Relaxed structures from a DFT study of interstitial H in amorphous In-Ga-Zn oxide (In:Ga:Zn = 2:1:1)

They can include metastable forms and reference structures, such as a clean host or a free molecule. Learned potentials proposed many of the starting structures, and made any amorphous part.

A periodic cell (Ga18HIn36O99Zn18, charge -1), relaxed in r2SCAN:
172
Lattice="12.9428 0 0 0 12.9428 0 0 0 12.9428" pbc="T T T"
O 8.735 11.636 0.011
O 9.039 4.097 0.085
O 1.774 2.769 0.191
O 6.964 8.893 0.15
O 2.454 12.522 0.434
In 12.348 9.335 0.52
O 10.02 1.023 0.578
O 9.969 8.748 0.675
Zn 5.456 10.092 0.717
In 3.639 1.321 0.841
Zn 6.951 7.136 0.849
H 11.653 3.478 0.866
In 1.393 6.258 0.887
Zn 8.446 9.948 0.914
In 4.925 4.891 1.103
O 12.782 1.406 1.313
O 3.641 9.525 1.267
O 11.227 11.333 1.272
O 6.088 11.758 1.39
Zn 2.605 11.215 1.829
Ga 8.751 4.591 1.896
Zn 9.411 12.361 1.908
In 7.125 2.068 2.001
O 12.369 7.769 1.97
O 0.816 10.341 2.015
In 10.911 2.056 2.13
Ga 0.935 2.674 2.097
O 10.653 5.295 2.104
O 5.436 6.837 2.052
O 6.755 4.209 2.224
O 0.919 4.603 2.238
O 8.243 6.436 2.201
In 10.235 7.339 2.233
O 5.114 1.747 2.376
O 9.046 2.924 2.723
O 3.678 4.695 2.746
Ga 12.395 11.627 2.652
O 2.469 1.94 2.822
O 2.22 7.041 2.77
O 8.45 10.618 2.812
O 7.84 0.302 2.905
In 4.116 8.175 2.973
Ga 6.772 11.575 3.075
In 0.914 8.666 3.22
Zn 12.068 4.694 3.295
O 10.62 0.344 3.399
O 5.492 9.809 3.419
O 3.255 12.132 3.398
O 0.489 12.802 3.547
O 12.388 2.787 3.558
Ga 2.048 5.282 3.589
In 6.476 5.842 3.658
In 4.253 3.032 3.799
O 11.674 10.517 3.949
Ga 2.178 0.523 4.028
O 10.117 7.815 4.287
O 2.812 9.215 4.538
In 9.647 10.077 4.505
In 8.899 0.941 4.615
O 0.149 5.74 4.585
O 5.061 7.168 4.684
In 4.175 10.937 4.831
O 6.096 12.069 4.764
In 12.168 0.988 4.866
Zn 6.207 8.723 4.918
O 5.468 4.414 5.037
O 2.62 4.416 5.101
O 0.245 8.601 5.104
O 7.284 2.249 5.222
O 7.916 5.574 5.229
Zn 11.733 7.305 5.16
O 4.035 1.699 5.382
Zn 5.832 0.944 5.475
O 1.287 1.367 5.511
O 7.953 9.175 5.463
O 8.867 11.943 5.594
Zn 8.742 7.329 5.686
Ga 12.475 10.366 5.712
O 10.423 1.738 5.802
Ga 7.083 3.979 5.896
In 4.128 5.791 6.154
Ga 2.068 8.637 6.212
O 12.484 12.197 6.208
O 5.408 9.913 6.339
O 3.021 11.961 6.303
Ga 0.633 5.674 6.406
O 2.171 6.771 6.397
O 10.822 9.825 6.37
In 2.474 2.804 6.512
In 7.186 11.029 6.619
Zn 1.272 12.719 6.831
O 12.085 6.696 6.979
Zn 10.247 11.531 7.023
O 0.825 9.796 7.097
O 5.915 12.904 7.345
O 0.894 4.201 7.5
O 5.328 6.938 7.485
Ga 9.966 1.706 7.571
O 3.692 4.218 7.613
O 8.835 7.548 7.632
Ga 4.04 12.752 7.624
O 6.861 4.351 7.716
O 3.207 8.96 7.734
Ga 5.014 8.771 7.796
Zn 12.544 8.368 7.88
O 2.694 1.15 7.951
O 8.156 1.82 8.006
O 10.371 0.038 8.203
O 8.665 10.773 8.184
O 10.453 3.276 8.333
In 7.194 6.448 8.348
Zn 5.217 3.655 8.657
Ga 9.133 9.07 8.731
Ga 6.809 0.864 8.796
O 0.023 1.638 8.844
Zn 10.549 6.472 8.784
O 6.434 9.195 8.823
Zn 8.537 3.639 8.873
Zn 2.283 4.819 8.854
In 2.095 10.277 8.946
O 10.925 8.572 8.993
O 3.881 11.53 8.951
In 12.28 3.668 9.25
O 0.399 11.519 9.253
O 5.407 1.868 9.393
O 8.913 5.519 9.373
Ga 1.753 1.513 9.522
In 11.866 0.065 9.642
O 12.141 5.72 9.617
O 0.792 8.585 9.56
Zn 9.049 12.16 9.75
O 1.626 3.267 10.143
O 7.276 12.753 10.222
O 6.602 6.748 10.312
In 12.214 9.912 10.274
O 2.421 5.95 10.357
O 4.658 4.239 10.482
O 10.66 11.251 10.494
O 8.681 8.858 10.588
O 7.715 3.324 10.7
O 2.349 0.423 10.817
O 10.023 0.759 10.774
In 0.493 6.884 10.817
In 6.503 8.998 10.889
In 4.142 12.112 10.905
In 4.651 6.246 11.076
O 2.535 10.703 11.141
O 4.489 8.267 11.244
O 11.409 3.285 11.268
In 5.811 2.516 11.42
In 7.976 5.361 11.354
O 12.692 0.323 11.618
O 11.726 8.321 11.639
In 2.759 4.035 11.742
O 5.64 10.821 11.721
Ga 9.901 8.162 11.788
In 9.181 2.229 11.937
Ga 1.309 12.138 11.892
O 4.957 0.615 12.129
O 9.673 6.39 12.084
O 0.033 10.765 12.111
In 2.937 9.043 12.276
In 12.841 2.243 12.351
O 0.121 5.485 12.399
In 10.779 12.311 12.366
In 6.881 12.496 12.43
O 6.28 5.68 12.62
In 11.073 4.919 12.692
O 1.246 8.023 12.687
O 7.29 1.657 12.868
O 4.433 3.144 12.918
O 3.288 5.755 12.911

A periodic cell (Ga18HIn36O99Zn18, charge -1), relaxed in HSE06:
172
Lattice="12.9428 0 0 0 12.9428 0 0 0 12.9428" pbc="T T T"
O 8.72 11.652 0.028
O 1.767 2.779 0.147
O 9.045 4.096 0.073
O 6.954 8.899 0.166
O 2.466 12.525 0.422
In 12.355 9.319 0.527
O 10.009 1.03 0.594
O 9.923 8.716 0.692
Zn 5.453 10.099 0.734
In 3.654 1.319 0.824
H 11.635 3.51 0.88
In 1.44 6.221 0.856
Zn 6.933 7.138 0.856
Zn 8.441 9.96 0.928
In 4.935 4.872 1.096
O 12.762 1.457 1.288
O 3.635 9.519 1.265
O 11.226 11.325 1.261
O 6.091 11.766 1.4
Zn 2.598 11.207 1.813
Ga 8.758 4.603 1.881
Zn 9.403 12.383 1.924
In 7.127 2.08 1.997
O 12.333 7.817 2.001
O 0.813 10.328 2.04
In 10.903 2.075 2.129
Ga 0.935 2.699 2.057
O 10.644 5.317 2.113
O 5.42 6.82 2.054
O 6.748 4.21 2.213
O 0.927 4.61 2.221
O 8.235 6.432 2.202
In 10.223 7.345 2.259
O 5.116 1.762 2.358
Ga 12.384 11.588 2.648
O 9.039 2.942 2.702
O 3.67 4.673 2.722
O 2.227 7.035 2.745
O 2.467 1.944 2.766
O 8.449 10.648 2.829
O 7.828 0.334 2.927
In 4.121 8.169 2.976
Ga 6.783 11.613 3.079
In 0.929 8.64 3.212
Zn 12.072 4.702 3.288
O 10.592 0.385 3.406
O 5.468 9.805 3.418
O 3.218 12.123 3.398
O 12.382 2.794 3.545
O 0.443 12.829 3.486
Ga 2.051 5.283 3.576
In 6.478 5.836 3.646
In 4.263 3.034 3.784
Ga 2.127 0.528 3.935
O 11.635 10.556 3.974
O 10.118 7.825 4.302
O 2.824 9.205 4.541
In 9.637 10.088 4.521
In 8.901 0.948 4.635
O 0.173 5.752 4.565
O 5.076 7.162 4.672
In 12.165 0.995 4.846
In 4.177 10.939 4.812
O 6.082 12.072 4.76
Zn 6.194 8.738 4.919
O 5.477 4.424 5.016
O 2.632 4.436 5.089
O 0.251 8.646 5.083
O 7.308 2.254 5.248
O 7.909 5.583 5.216
Zn 11.755 7.333 5.159
O 1.316 1.388 5.442
O 4.083 1.763 5.397
Zn 5.846 0.95 5.491
O 7.949 9.188 5.452
O 8.843 11.951 5.612
Zn 8.736 7.339 5.697
Ga 12.473 10.385 5.722
O 10.439 1.704 5.824
Ga 7.085 3.992 5.883
In 4.139 5.799 6.141
Ga 2.07 8.648 6.216
O 12.551 12.214 6.173
O 5.412 9.918 6.349
O 3.071 11.954 6.295
Ga 0.656 5.68 6.387
O 2.188 6.783 6.382
O 10.826 9.848 6.381
In 2.499 2.815 6.482
In 7.179 11.023 6.619
Zn 1.34 12.748 6.739
O 12.122 6.705 6.958
O 0.817 9.782 7.109
Zn 10.199 11.519 7.053
O 5.922 12.897 7.361
O 0.91 4.198 7.47
O 5.33 6.947 7.472
Ga 9.985 1.687 7.591
O 3.706 4.227 7.591
O 8.772 7.565 7.643
Ga 4.051 12.74 7.633
O 6.868 4.35 7.703
O 3.199 8.972 7.746
Ga 5.004 8.774 7.801
O 2.685 1.143 7.918
Zn 12.53 8.361 7.899
O 8.178 1.798 8.029
O 10.396 0.022 8.227
O 8.639 10.758 8.2
O 10.465 3.262 8.338
In 7.175 6.433 8.352
Zn 5.218 3.655 8.647
Ga 6.818 0.858 8.805
Zn 2.293 4.81 8.838
Ga 9.102 9.056 8.757
O 0.015 1.634 8.898
Zn 8.543 3.627 8.873
Zn 10.541 6.468 8.865
O 6.385 9.206 8.867
O 10.896 8.548 9.011
In 2.071 10.268 8.957
O 3.843 11.544 8.965
In 12.284 3.661 9.243
O 0.373 11.472 9.306
O 5.423 1.872 9.391
O 8.899 5.51 9.367
Ga 1.767 1.501 9.502
O 12.169 5.707 9.602
O 0.769 8.573 9.582
In 11.879 0.042 9.668
Zn 9.059 12.163 9.777
O 1.687 3.255 10.105
O 7.29 12.764 10.239
O 6.593 6.729 10.308
In 12.2 9.895 10.311
O 2.427 5.94 10.352
O 4.675 4.239 10.48
O 10.66 11.249 10.535
O 8.66 8.848 10.613
O 7.719 3.318 10.712
O 2.332 0.397 10.799
O 10.036 0.771 10.802
In 0.511 6.866 10.814
In 6.485 8.994 10.912
In 4.129 12.096 10.915
In 4.659 6.234 11.085
O 2.548 10.68 11.145
O 11.458 3.296 11.262
In 7.972 5.353 11.348
O 4.499 8.239 11.306
In 5.817 2.504 11.41
O 12.684 0.29 11.644
In 2.79 4.009 11.71
O 11.705 8.328 11.667
O 5.634 10.826 11.729
Ga 9.883 8.151 11.813
Ga 1.31 12.117 11.888
In 9.159 2.217 11.958
O 9.687 6.365 12.033
O 4.953 0.609 12.11
O 0.073 10.723 12.131
In 12.848 2.221 12.322
In 2.933 9.034 12.285
O 0.104 5.521 12.406
In 10.757 12.324 12.385
In 6.869 12.492 12.434
O 6.288 5.676 12.62
In 11.078 4.912 12.681
O 1.264 7.998 12.698
O 7.277 1.65 12.873
O 4.443 3.13 12.899
O 3.304 5.712 12.892

A periodic cell (Ga18HIn36O99Zn18, charge -1), relaxed in r2SCAN:
172
Lattice="12.9428 0 0 0 12.9428 0 0 0 12.9428" pbc="T T T"
O 3.301 5.779 0.005
O 8.737 11.655 0.059
O 1.829 2.695 0.231
O 9.153 3.982 0.161
O 7.013 8.888 0.165
In 12.335 9.294 0.515
O 2.426 12.547 0.481
O 10.064 1.004 0.644
O 10.072 8.679 0.626
Zn 5.519 10.062 0.738
In 3.62 1.35 0.826
Zn 8.573 9.896 0.84
O 12.228 2.975 0.915
In 1.362 6.335 0.916
Zn 7.031 7.13 0.852
In 4.982 4.922 1.08
O 3.681 9.509 1.258
O 11.213 11.281 1.285
O 6.03 11.767 1.421
Zn 2.646 11.172 1.792
Ga 8.736 4.561 1.907
O 12.463 7.686 1.945
Zn 9.382 12.346 1.942
In 7.092 2.047 2.04
Ga 0.887 2.904 1.966
O 0.858 10.283 2.015
O 10.73 5.19 2.064
O 5.499 6.855 2.062
In 10.804 2.098 2.205
O 6.752 4.196 2.224
O 8.292 6.387 2.213
In 10.29 7.266 2.185
O 0.967 4.75 2.33
O 5.074 1.713 2.39
Ga 12.437 11.527 2.61
O 2.38 2.042 2.745
O 3.791 4.675 2.744
O 8.993 2.938 2.813
O 2.279 7.067 2.81
O 8.432 10.604 2.78
O 7.807 0.289 2.937
In 4.14 8.189 2.975
O 0.335 0.097 3.131
Ga 6.747 11.561 3.089
In 0.902 8.647 3.282
O 10.546 0.348 3.418
Zn 12.085 4.675 3.389
O 5.475 9.816 3.441
O 3.093 12.104 3.434
O 12.407 2.733 3.493
Ga 2.242 5.31 3.55
In 6.478 5.838 3.683
Ga 2.015 0.568 3.808
In 4.281 3.003 3.823
O 11.74 10.445 3.897
O 10.093 7.795 4.228
In 9.615 10.068 4.443
O 2.787 9.215 4.574
In 8.85 0.88 4.683
O 12.859 5.741 4.735
O 5.025 7.152 4.695
In 12.131 0.955 4.815
In 4.148 10.95 4.84
O 6.042 12.072 4.763
Zn 6.178 8.705 4.943
O 5.47 4.421 5.047
O 2.626 4.445 5.094
O 7.271 2.236 5.244
Zn 11.637 7.306 5.237
O 0.228 8.538 5.164
O 7.9 5.593 5.279
O 1.291 1.328 5.404
Zn 5.834 0.921 5.524
O 4.084 1.766 5.462
O 7.93 9.15 5.46
O 8.817 11.9 5.637
Zn 8.759 7.358 5.717
Ga 12.461 10.315 5.698
O 10.424 1.701 5.799
Ga 7.075 3.968 5.906
O 12.586 12.164 6.033
In 4.118 5.789 6.197
O 10.757 9.807 6.202
Ga 2.045 8.626 6.252
O 5.379 9.889 6.342
O 3.087 11.925 6.374
In 2.457 2.793 6.478
Ga 0.543 5.696 6.478
O 2.119 6.749 6.469
In 7.165 10.962 6.692
Zn 1.349 12.654 6.675
O 11.996 6.739 7.098
O 0.829 9.841 7.104
Zn 10.194 11.372 7.122
O 5.931 12.876 7.378
O 0.884 4.16 7.492
O 5.349 6.923 7.513
Ga 10.001 1.609 7.575
O 3.651 4.207 7.636
O 6.832 4.304 7.721
O 8.898 7.575 7.683
Ga 4.065 12.773 7.674
Ga 4.997 8.758 7.815
O 3.192 8.934 7.764
O 2.7 1.175 7.943
O 8.187 1.726 8.022
Zn 12.531 8.4 7.953
O 10.468 12.898 8.186
O 10.448 3.22 8.277
In 7.25 6.411 8.319
O 8.617 10.767 8.253
Zn 5.189 3.615 8.647
O 11.076 9.379 8.732
Ga 6.827 0.809 8.833
Zn 2.225 4.855 8.834
Zn 10.586 6.283 8.81
Ga 9.257 9.075 8.809
O 6.378 9.269 8.832
O 0.024 1.625 8.913
Zn 8.504 3.52 8.863
In 2.111 10.294 8.954
O 3.887 11.55 8.992
In 12.246 3.635 9.185
O 8.897 5.366 9.314
O 5.425 1.839 9.406
O 0.506 11.609 9.403
Ga 1.775 1.462 9.518
O 12.318 5.657 9.54
O 0.824 8.592 9.575
In 11.864 0.057 9.718
Zn 9.063 12.092 9.829
H 10.321 7.417 9.958
O 1.552 3.175 10.324
O 6.702 6.763 10.293
In 12.287 9.984 10.336
O 7.3 12.746 10.287
O 2.447 5.901 10.369
O 4.695 4.235 10.481
O 8.711 9 10.644
O 10.699 11.308 10.628
O 7.732 3.29 10.742
O 10.042 0.781 10.767
In 0.521 6.876 10.823
O 2.385 0.445 10.864
In 6.558 9.03 10.881
In 4.169 12.102 10.941
In 4.752 6.24 11.049
O 11.357 3.348 11.216
O 4.552 8.245 11.232
O 2.571 10.7 11.183
In 8.046 5.331 11.326
In 5.84 2.496 11.435
Ga 9.996 7.994 11.599
O 11.822 8.302 11.619
O 12.723 0.385 11.773
In 2.82 4.082 11.759
O 5.658 10.814 11.752
Ga 1.335 12.14 11.901
In 9.208 2.195 11.962
In 0.101 2.398 12.004
O 4.965 0.622 12.157
O 9.66 6.316 12.248
O 0.065 10.789 12.185
In 2.999 9.016 12.263
O 0.161 5.442 12.418
In 10.806 12.331 12.437
In 6.878 12.488 12.487
O 6.352 5.678 12.604
O 1.291 8.026 12.652
In 11.146 4.816 12.792
O 7.312 1.642 12.916
O 4.468 3.168 12.916

A periodic cell (Ga18HIn36O99Zn18, charge -1), relaxed in HSE06:
172
Lattice="12.9428 0 0 0 12.9428 0 0 0 12.9428" pbc="T T T"
O 9.171 4.004 0.13
O 8.722 11.674 0.092
O 1.836 2.708 0.21
O 7.008 8.899 0.178
In 12.353 9.297 0.525
O 2.45 12.548 0.464
O 10.049 1.027 0.672
O 10.02 8.657 0.675
Zn 5.506 10.075 0.735
In 3.631 1.351 0.798
O 12.239 2.95 0.921
In 1.387 6.311 0.891
Zn 7.015 7.136 0.856
Zn 8.541 9.922 0.896
In 5 4.903 1.048
O 3.669 9.506 1.25
O 11.235 11.262 1.255
O 6.042 11.772 1.419
Zn 2.634 11.177 1.789
Ga 8.745 4.58 1.871
O 12.456 7.719 1.95
In 7.107 2.06 2.039
Ga 0.887 2.91 1.956
O 10.75 5.206 2.032
O 0.854 10.278 2.048
Zn 9.361 12.379 1.963
O 5.489 6.835 2.058
In 10.797 2.119 2.222
O 6.753 4.202 2.194
O 8.308 6.389 2.186
In 10.306 7.261 2.232
O 0.984 4.753 2.333
O 5.084 1.726 2.354
Ga 12.426 11.521 2.604
O 2.376 2.037 2.716
O 3.826 4.635 2.715
O 8.992 2.974 2.775
O 2.301 7.053 2.781
O 8.426 10.644 2.812
O 7.798 0.323 2.969
In 4.153 8.187 2.964
O 0.307 0.104 3.112
Ga 6.74 11.598 3.092
In 0.937 8.62 3.266
O 10.521 0.375 3.429
Zn 12.093 4.682 3.397
O 5.452 9.811 3.431
O 3.06 12.101 3.44
O 12.396 2.739 3.496
Ga 2.302 5.294 3.506
In 6.458 5.812 3.666
Ga 1.988 0.573 3.772
In 4.3 2.978 3.807
O 11.681 10.505 3.902
O 10.082 7.804 4.236
In 9.592 10.1 4.484
O 2.804 9.203 4.57
In 8.844 0.818 4.741
O 5.029 7.135 4.676
O 6.002 12.087 4.733
In 12.123 0.952 4.808
O 12.771 5.761 4.771
In 4.151 10.956 4.823
Zn 6.153 8.72 4.937
O 5.468 4.408 5.029
O 2.632 4.47 5.075
O 0.241 8.583 5.128
O 7.884 5.58 5.241
O 7.288 2.22 5.262
Zn 11.63 7.367 5.277
O 1.295 1.353 5.37
O 7.913 9.151 5.441
Zn 5.837 0.911 5.541
O 4.096 1.795 5.462
Zn 8.73 7.354 5.691
Ga 12.466 10.34 5.661
O 8.797 11.86 5.7
O 10.426 1.645 5.828
Ga 7.075 3.96 5.884
O 12.624 12.175 6.004
In 4.111 5.797 6.181
Ga 2.039 8.639 6.245
O 10.791 9.755 6.174
O 2.114 6.763 6.444
O 5.386 9.894 6.351
O 3.11 11.933 6.352
In 2.463 2.813 6.452
Ga 0.53 5.721 6.478
Zn 1.385 12.689 6.625
In 7.194 10.884 6.768
O 12.021 6.79 7.134
O 0.828 9.855 7.094
Zn 10.267 11.199 7.304
O 5.928 12.867 7.393
O 0.885 4.172 7.472
O 5.34 6.932 7.493
Ga 10.01 1.55 7.602
O 3.653 4.217 7.615
O 8.803 7.601 7.649
O 6.842 4.301 7.699
Ga 4.065 12.768 7.665
Ga 4.971 8.759 7.814
O 3.17 8.944 7.771
O 2.691 1.179 7.919
O 8.202 1.701 8.039
Zn 12.493 8.476 7.955
O 10.471 12.844 8.233
O 10.466 3.163 8.3
In 7.235 6.389 8.295
O 8.607 10.678 8.325
Zn 5.19 3.621 8.632
O 11.078 9.587 8.685
Ga 6.83 0.8 8.835
Zn 2.223 4.837 8.83
Zn 8.526 3.508 8.855
Zn 10.613 6.253 8.865
Ga 9.316 8.974 8.867
O 6.282 9.327 8.878
O 0.022 1.604 8.957
In 2.086 10.294 8.959
O 3.836 11.578 8.994
In 12.254 3.604 9.193
O 8.901 5.369 9.289
O 5.447 1.853 9.403
Ga 1.787 1.449 9.509
O 0.502 11.6 9.467
O 12.329 5.613 9.563
O 0.781 8.595 9.592
H 10.392 7.603 9.741
In 11.861 0.047 9.763
Zn 9.068 12.065 9.855
O 1.585 3.164 10.303
O 6.682 6.748 10.257
O 7.314 12.753 10.295
O 2.441 5.897 10.364
In 12.278 9.991 10.374
O 4.697 4.245 10.47
O 7.738 3.298 10.745
O 8.699 8.932 10.687
O 10.699 11.308 10.706
O 10.049 0.789 10.808
In 0.522 6.865 10.812
O 2.386 0.435 10.859
In 6.54 9.028 10.891
In 4.171 12.09 10.936
In 4.755 6.234 11.043
O 11.408 3.335 11.224
O 2.601 10.681 11.172
In 8.039 5.342 11.287
O 4.566 8.218 11.309
In 5.85 2.491 11.417
O 11.77 8.324 11.631
In 2.835 4.067 11.733
Ga 9.954 8.053 11.745
O 12.725 0.361 11.805
O 5.664 10.822 11.751
Ga 1.347 12.125 11.887
In 9.19 2.199 11.978
In 0.113 2.367 12.016
O 4.971 0.618 12.13
O 9.708 6.294 12.105
O 0.139 10.737 12.197
In 2.986 9.012 12.265
O 0.146 5.471 12.422
In 10.778 12.365 12.472
In 6.873 12.492 12.486
O 6.364 5.687 12.584
O 1.294 8.001 12.64
In 11.155 4.814 12.766
O 7.306 1.646 12.916
O 4.479 3.158 12.883
O 3.304 5.741 12.941

A periodic cell (Ga18HIn36O99Zn18, charge -1), relaxed in r2SCAN:
172
Lattice="12.9428 0 0 0 12.9428 0 0 0 12.9428" pbc="T T T"
O 8.768 11.617 0.029
O 9.198 4.023 0.12
O 7 8.886 0.106
O 1.794 3.107 0.264
H 2.62 2.61 0.411
O 2.596 12.326 0.427
O 10.122 0.996 0.631
In 12.389 9.288 0.551
Zn 5.516 10.105 0.61
O 10.009 8.728 0.657
Zn 6.91 7.12 0.792
In 1.522 6.211 0.935
Zn 8.49 9.905 0.899
O 12.276 2.981 0.976
In 4.894 4.742 1.122
O 3.742 9.486 1.111
In 4.273 0.431 1.2
O 5.955 11.903 1.327
O 11.216 11.337 1.353
Ga 8.818 4.612 1.875
Zn 2.595 11.01 1.917
Zn 9.46 12.322 1.936
In 7.276 2.103 2.009
O 5.389 6.755 1.966
O 0.754 10.365 1.996
O 6.918 4.221 2.127
O 10.724 5.282 2.053
O 8.3 6.477 2.135
O 12.361 7.821 2.086
In 10.858 2.049 2.231
Ga 0.824 3.051 2.154
In 10.275 7.363 2.254
O 0.975 4.879 2.508
O 5.295 1.671 2.555
O 2.319 2.119 2.63
O 2.262 7.111 2.729
Ga 12.411 11.609 2.727
O 9.111 2.984 2.798
O 8.461 10.605 2.795
O 7.908 0.278 2.878
In 4.185 8.219 2.9
Ga 6.781 11.562 3.009
O 3.362 12.416 3.132
O 5.655 9.896 3.236
O 0.496 0.047 3.337
In 0.967 8.748 3.265
In 4.021 3.383 3.388
Zn 12.024 4.761 3.398
O 10.629 0.317 3.46
O 12.362 2.816 3.574
In 6.622 5.875 3.554
O 2.857 9.624 3.849
Ga 2.245 0.776 3.915
Ga 1.76 5.829 4.103
O 11.735 10.528 4.057
O 10.041 7.895 4.27
O 5.355 7.277 4.544
In 9.636 10.11 4.548
Zn 5.605 1.146 4.618
In 4.197 11.056 4.648
O 6.003 12.206 4.584
In 8.829 0.839 4.722
O 2.716 4.43 4.811
O 12.922 5.762 4.82
Zn 6.35 8.897 4.767
In 12.185 0.951 4.873
O 5.514 4.463 4.874
O 3.817 1.848 4.95
O 7.235 2.228 5.094
O 7.988 5.548 5.201
O 0.301 8.547 5.174
O 2.685 7.03 5.345
Zn 11.591 7.539 5.33
O 1.248 1.458 5.451
O 7.998 9.206 5.595
Zn 8.737 7.311 5.739
O 8.792 11.883 5.692
O 10.428 1.668 5.81
Ga 7.087 3.95 5.784
Ga 12.534 10.336 5.853
In 4.335 5.87 5.95
O 3.118 12.086 6.147
O 5.336 9.94 6.186
O 12.648 12.179 6.193
In 2.475 2.933 6.355
O 10.837 9.794 6.398
Ga 1.867 8.237 6.484
Ga 12.885 5.498 6.692
Zn 1.407 12.841 6.721
O 11.296 6.394 6.872
In 7.131 10.896 6.908
Zn 10.212 11.485 7.069
O 0.784 9.677 7.236
O 5.38 6.969 7.432
O 5.995 12.74 7.44
O 0.772 4.06 7.477
O 3.616 4.404 7.477
O 1.069 6.798 7.473
Ga 4.132 12.737 7.54
Ga 10.039 1.662 7.589
O 6.808 4.304 7.615
Ga 4.985 8.789 7.647
O 8.778 7.558 7.697
O 3.171 8.805 7.745
O 2.787 1.228 7.865
O 8.209 1.795 7.951
Zn 12.669 8.09 8.158
O 10.45 12.94 8.23
O 10.493 3.242 8.342
In 7.186 6.351 8.304
O 8.768 10.724 8.301
Zn 5.112 3.678 8.543
Zn 2.178 5.386 8.471
Ga 6.833 0.87 8.734
Zn 10.464 6.307 8.684
O 6.332 9.456 8.677
O 0.06 1.551 8.829
Zn 8.512 3.551 8.844
Ga 9.273 9.015 8.757
In 2.098 10.235 8.939
O 3.804 11.534 8.863
O 11.032 8.514 9.04
O 5.443 1.909 9.335
In 12.315 3.615 9.26
O 8.865 5.412 9.33
O 0.43 11.485 9.376
Ga 1.81 1.446 9.455
O 12.182 5.715 9.518
In 11.932 0.021 9.712
O 0.904 8.586 9.784
Zn 9.137 12.15 9.776
O 7.392 12.834 10.193
O 2.333 5.867 10.292
O 6.706 6.83 10.278
In 12.264 9.886 10.341
O 1.424 3.055 10.407
O 4.747 4.329 10.363
O 8.737 8.844 10.584
O 10.709 11.222 10.568
O 7.769 3.279 10.722
O 2.406 0.378 10.782
O 10.145 0.728 10.82
In 6.556 9.029 10.752
In 4.186 12.062 10.829
In 0.459 6.823 10.893
In 4.819 6.271 11.12
O 4.528 8.276 11.119
O 2.59 10.661 11.106
O 11.387 3.322 11.258
In 8.04 5.319 11.337
In 5.834 2.491 11.396
In 2.87 4.132 11.494
O 5.754 10.821 11.619
O 11.761 8.266 11.677
O 12.807 0.353 11.809
Ga 9.93 8.106 11.793
In 9.275 2.202 11.942
Ga 1.403 12.075 11.898
O 5.07 0.521 12.084
In 0.123 2.364 12.075
O 9.729 6.324 12.055
In 2.944 8.957 12.189
O 0.046 10.774 12.174
In 7.005 12.495 12.31
In 10.874 12.276 12.428
O 0.168 5.436 12.476
O 6.328 5.595 12.595
O 4.372 3.078 12.765
In 11.159 4.854 12.772
O 3.366 5.76 12.849
O 1.266 7.979 12.753
O 7.362 1.645 12.88
